Relaxed crystal structures

LaPdSb2 (P4/nmm), relaxed in r2SCAN:
{"group": "P4/nmm", "origin": 2, "cell": {"a": 4.523, "c": 10.184}, "sites": [["La", "2c", 0.25, 0.25, 0.2497], ["Pd", "2a", 0.75, 0.25, 0], ["Sb", "2b", 0.75, 0.25, 0.5], ["Sb", "2c", 0.25, 0.25, 0.8577]]}

LaPd3Si2 (Imma), relaxed in r2SCAN:
{"group": "Imma", "cell": {"a": 7.104, "b": 10.219, "c": 5.763}, "sites": [["La", "4e", 0, 0.25, 0.7189], ["Pd", "4c", 0.25, 0.25, 0.25], ["Pd", "8f", 0.2983, 0, 0], ["Si", "8h", 0, 0.0772, 0.1814]]}

La2Pd3Zn14 (R-3m), relaxed in r2SCAN:
{"group": "R-3m", "cell": {"a": 9.05, "c": 13.278}, "sites": [["La", "6c", 0, 0, 0.3395], ["Zn", "6c", 0, 0, 0.1001], ["Pd", "9d", 0.5, 0, 0.5], ["Zn", "18f", 0.2895, 0, 0], ["Zn", "18h", 0.4997, 0.5003, 0.1538]]}

LaPd3Ge2 (P6/mmm), relaxed in r2SCAN:
{"group": "P6/mmm", "cell": {"a": 5.791, "c": 3.864}, "sites": [["La", "1a", 0, 0, 0], ["Ge", "2c", "1/3", "2/3", 0], ["Pd", "3g", 0.5, 0, 0.5]]}

La2Pd3Cd14 (R-3m), relaxed in r2SCAN:
{"group": "R-3m", "cell": {"a": 9.849, "c": 14.541}, "sites": [["La", "6c", 0, 0, 0.3376], ["Cd", "6c", 0, 0, 0.1066], ["Pd", "9d", 0.5, 0, 0.5], ["Cd", "18f", 0.2962, 0, 0], ["Cd", "18h", 0.5009, 0.4991, 0.1501]]}

La2Pd6Cu11 (R-3m), relaxed in r2SCAN:
{"group": "R-3m", "cell": {"a": 8.957, "c": 12.261}, "sites": [["La", "6c", 0, 0, 0.3448], ["Cu", "6c", 0, 0, 0.0968], ["Cu", "9d", 0.5, 0, 0.5], ["Cu", "18f", 0.2745, 0, 0], ["Pd", "18h", 0.5069, 0.4931, 0.1422]]}

La2Pd3Cu14 (R-3m), relaxed in r2SCAN:
{"group": "R-3m", "cell": {"a": 8.71, "c": 12.841}, "sites": [["La", "6c", 0, 0, 0.3336], ["Cu", "6c", 0, 0, 0.093], ["Pd", "9d", 0.5, 0, 0.5], ["Cu", "18f", 0.2876, 0, 0], ["Cu", "18h", 0.4958, 0.5042, 0.1589]]}
